Relaxed surfaces of Fe5Sb4 (Imm2)

Miller indices refer to the conventional cell with roughly a = 4.1 Å, b = 10.2 Å, c = 7.2 Å. A slab's termination, or an adsorbate's site, needn't be the most stable one. Unless it was free, the lattice is the bulk crystal's, which may come from another functional.

A (011) slab with H added as an adsorbate (20 Fe, 1 H and 16 Sb atoms, net moment 42.8 μB), relaxed in RPBE with the first 25 atoms held:
37
Lattice="6.6314 0 0 -2.6242 7.9197 0 0 0 26.1729" pbc="T T F"
Fe 0.18 0.077 6.131
Sb 1.804 7.2 7.017
Sb -0.019 2.371 7.08
Sb 3.143 3.233 7.062
Sb -1.287 5.984 7.051
Fe 2.198 0.718 7.488
Fe 0.975 4.738 7.578
Fe 3.989 7.918 8.59
Fe 5.306 3.954 8.68
Fe 4.404 1.459 8.861
Fe 3.092 5.419 8.861
Sb 2.079 0.689 10.132
Sb 0.767 4.649 10.132
Fe -0.328 2.089 10.284
Fe -1.64 6.049 10.284
Sb 3.9 3.489 10.755
Sb 2.587 7.449 10.755
Fe 1.63 2.737 11.836
Fe 0.318 6.697 11.836
Sb 5.927 1.964 13.015
Sb 4.615 5.924 13.015
Sb 2.786 0.923 13.375
Fe 3.674 3.415 13.368
Sb 1.474 4.883 13.375
Fe 2.362 7.375 13.368
Fe 1.307 2.605 14.619
Fe -0.022 6.609 14.6
Fe 0.369 0.12 14.848
Fe -0.946 4.086 14.798
Sb 3.405 3.54 16.091
Fe 1.007 4.702 16.08
Sb 2.168 7.076 16.091
Fe 2.381 0.792 16.177
Sb -1.19 6.097 16.85
Sb 0.175 2.307 16.962
Fe 4.352 1.432 17.268
H 2.828 0.869 17.802

A (011) slab with H added as an adsorbate (20 Fe, 1 H and 16 Sb atoms, net moment 43.1 μB), relaxed in RPBE with the first 25 atoms held:
37
Lattice="6.6314 0 0 -2.6242 7.9197 0 0 0 26.1729" pbc="T T F"
Fe 4.44 1.471 6.458
Sb 0.301 2.269 6.652
Sb -1.179 6.208 6.784
Fe 2.4 0.785 7.572
Sb 3.353 3.539 7.551
Fe 0.984 4.719 7.582
Sb 2.15 7.085 7.553
Fe 0.351 0.122 8.817
Fe -0.967 4.065 8.812
Fe 1.293 2.626 9.059
Fe -0.019 6.586 9.059
Sb 2.786 0.923 10.298
Fe 3.674 3.415 10.305
Sb 1.474 4.883 10.298
Fe 2.362 7.375 10.305
Sb 5.927 1.964 10.658
Sb 4.615 5.924 10.658
Fe 1.63 2.737 11.836
Fe 0.318 6.697 11.836
Sb 3.9 3.489 12.918
Sb 2.587 7.449 12.918
Fe -0.328 2.089 13.389
Fe -1.64 6.049 13.389
Sb 2.079 0.689 13.541
Sb 0.767 4.649 13.541
Fe 3.082 5.427 14.83
Fe 4.424 1.479 14.866
Fe 5.29 3.95 14.962
Fe 6.62 0.015 15.068
Fe 1 4.803 16.123
Fe 2.28 0.714 16.247
Sb -0.025 2.389 16.52
Sb -1.337 5.975 16.547
Sb 3.149 3.271 16.618
Sb 1.929 7.233 16.746
Fe 0.367 0.151 17.565
H 1.984 0.589 17.915

A (011) slab (20 Fe and 16 Sb atoms, net moment 43.3 μB), relaxed in RPBE with the first 25 atoms held:
36
Lattice="6.6314 0 0 -2.6242 7.9197 0 0 0 26.1729" pbc="T T F"
Fe 0.18 0.077 6.131
Sb 1.804 7.2 7.017
Sb -0.019 2.371 7.08
Sb 3.143 3.233 7.062
Sb -1.287 5.984 7.051
Fe 2.198 0.718 7.488
Fe 0.975 4.738 7.578
Fe 3.989 7.918 8.59
Fe 5.306 3.954 8.68
Fe 4.404 1.459 8.861
Fe 3.092 5.419 8.861
Sb 2.079 0.689 10.132
Sb 0.767 4.649 10.132
Fe -0.328 2.089 10.284
Fe -1.64 6.049 10.284
Sb 3.9 3.489 10.755
Sb 2.587 7.449 10.755
Fe 1.63 2.737 11.836
Fe 0.318 6.697 11.836
Sb 5.927 1.964 13.015
Sb 4.615 5.924 13.015
Sb 2.786 0.923 13.375
Fe 3.674 3.415 13.368
Sb 1.474 4.883 13.375
Fe 2.362 7.375 13.368
Fe 1.298 2.617 14.606
Fe -0.009 6.603 14.589
Fe 0.351 0.121 14.855
Fe -0.963 4.064 14.854
Fe 2.399 0.787 16.1
Sb 3.356 3.551 16.121
Fe 0.989 4.721 16.077
Sb 2.147 7.083 16.119
Sb -1.172 6.189 16.869
Sb 0.304 2.278 17.017
Fe 4.446 1.478 17.198

A (011) slab with CO added as an adsorbate (1 C, 20 Fe, 1 O and 16 Sb atoms, net moment 40.7 μB), relaxed in RPBE with the first 25 atoms held:
38
Lattice="6.6314 0 0 -2.6242 7.9197 0 0 0 26.1729" pbc="T T F"
Fe 0.18 0.077 6.131
Sb 1.804 7.2 7.017
Sb -0.019 2.371 7.08
Sb 3.143 3.233 7.062
Sb -1.287 5.984 7.051
Fe 2.198 0.718 7.488
Fe 0.975 4.738 7.578
Fe 3.989 7.918 8.59
Fe 5.306 3.954 8.68
Fe 4.404 1.459 8.861
Fe 3.092 5.419 8.861
Sb 2.079 0.689 10.132
Sb 0.767 4.649 10.132
Fe -0.328 2.089 10.284
Fe -1.64 6.049 10.284
Sb 3.9 3.489 10.755
Sb 2.587 7.449 10.755
Fe 1.63 2.737 11.836
Fe 0.318 6.697 11.836
Sb 5.927 1.964 13.015
Sb 4.615 5.924 13.015
Sb 2.786 0.923 13.375
Fe 3.674 3.415 13.368
Sb 1.474 4.883 13.375
Fe 2.362 7.375 13.368
Fe 1.303 2.61 14.6
Fe -0.032 6.599 14.602
Fe 0.287 0.179 14.91
Fe -0.957 3.989 14.903
Fe 2.362 0.773 16.031
Sb 3.344 3.643 16.084
Fe 0.976 4.727 16.094
Sb 2.174 7.032 16.103
Fe 4.652 1.566 16.504
Sb -1.207 6.151 16.861
Sb 0.348 2.307 17.07
C 4.2 1.417 18.165
O 3.935 1.328 19.304

A (011) slab with CO added as an adsorbate (1 C, 20 Fe, 1 O and 16 Sb atoms, net moment 41.5 μB), relaxed in RPBE with the first 25 atoms held:
38
Lattice="6.6314 0 0 -2.6242 7.9197 0 0 0 26.1729" pbc="T T F"
Fe 4.44 1.471 6.458
Sb 0.301 2.269 6.652
Sb -1.179 6.208 6.784
Fe 2.4 0.785 7.572
Sb 3.353 3.539 7.551
Fe 0.984 4.719 7.582
Sb 2.15 7.085 7.553
Fe 0.351 0.122 8.817
Fe -0.967 4.065 8.812
Fe 1.293 2.626 9.059
Fe -0.019 6.586 9.059
Sb 2.786 0.923 10.298
Fe 3.674 3.415 10.305
Sb 1.474 4.883 10.298
Fe 2.362 7.375 10.305
Sb 5.927 1.964 10.658
Sb 4.615 5.924 10.658
Fe 1.63 2.737 11.836
Fe 0.318 6.697 11.836
Sb 3.9 3.489 12.918
Sb 2.587 7.449 12.918
Fe -0.328 2.089 13.389
Fe -1.64 6.049 13.389
Sb 2.079 0.689 13.541
Sb 0.767 4.649 13.541
Fe 4.427 1.476 14.901
Fe 3.104 5.418 14.875
Fe 5.297 3.968 15.037
Fe 3.989 7.908 15.001
Fe 0.962 4.746 16.12
Fe 2.221 0.716 16.213
Sb 0.038 2.309 16.51
Sb 3.139 3.244 16.643
Sb -1.283 6.079 16.576
Sb 1.865 7.206 16.662
Fe 0.148 0.082 17.57
C 0.277 0.129 19.345
O 0.411 0.164 20.501

A (011) slab (20 Fe and 16 Sb atoms, net moment 43.5 μB), relaxed in RPBE with the first 25 atoms held:
36
Lattice="6.6314 0 0 -2.6242 7.9197 0 0 0 26.1729" pbc="T T F"
Fe 0.18 0.077 6.131
Sb 1.804 7.2 7.017
Sb -0.019 2.371 7.08
Sb 3.143 3.233 7.062
Sb -1.287 5.984 7.051
Fe 2.198 0.718 7.488
Fe 0.975 4.738 7.578
Fe 3.989 7.918 8.59
Fe 5.306 3.954 8.68
Fe 4.404 1.459 8.861
Fe 3.092 5.419 8.861
Sb 2.079 0.689 10.132
Sb 0.767 4.649 10.132
Fe -0.328 2.089 10.284
Fe -1.64 6.049 10.284
Sb 3.9 3.489 10.755
Sb 2.587 7.449 10.755
Fe 1.63 2.737 11.836
Fe 0.318 6.697 11.836
Sb 5.927 1.964 13.015
Sb 4.615 5.924 13.015
Sb 2.786 0.923 13.375
Fe 3.674 3.415 13.368
Sb 1.474 4.883 13.375
Fe 2.362 7.375 13.368
Fe 1.279 2.631 14.62
Fe -0.017 6.584 14.638
Fe 0.296 0.101 14.912
Fe -1.092 4.019 14.926
Fe 4.707 1.542 15.279
Fe 0.902 4.695 16.043
Fe 2.409 0.787 16.059
Sb 3.255 3.456 16.312
Sb 2.091 7.079 16.32
Sb 0.091 2.201 16.931
Sb -1.248 6.195 16.884

A (011) slab (20 Fe and 16 Sb atoms, net moment 43.5 μB), relaxed in RPBE with the first 25 atoms held:
36
Lattice="6.6314 0 0 -2.6242 7.9197 0 0 0 26.1729" pbc="T T F"
Fe 4.44 1.471 6.458
Sb 0.301 2.269 6.652
Sb -1.179 6.208 6.784
Fe 2.4 0.785 7.572
Sb 3.353 3.539 7.551
Fe 0.984 4.719 7.582
Sb 2.15 7.085 7.553
Fe 0.351 0.122 8.817
Fe -0.967 4.065 8.812
Fe 1.293 2.626 9.059
Fe -0.019 6.586 9.059
Sb 2.786 0.923 10.298
Fe 3.674 3.415 10.305
Sb 1.474 4.883 10.298
Fe 2.362 7.375 10.305
Sb 5.927 1.964 10.658
Sb 4.615 5.924 10.658
Fe 1.63 2.737 11.836
Fe 0.318 6.697 11.836
Sb 3.9 3.489 12.918
Sb 2.587 7.449 12.918
Fe -0.328 2.089 13.389
Fe -1.64 6.049 13.389
Sb 2.079 0.689 13.541
Sb 0.767 4.649 13.541
Fe 4.421 1.476 14.876
Fe 3.108 5.412 14.866
Fe 5.306 3.951 14.999
Fe 3.985 7.916 15.089
Fe 0.978 4.732 16.105
Fe 2.193 0.719 16.192
Sb -0.015 2.375 16.615
Sb 3.14 3.231 16.65
Sb -1.277 5.984 16.636
Sb 1.797 7.196 16.671
Fe 0.171 0.072 17.543
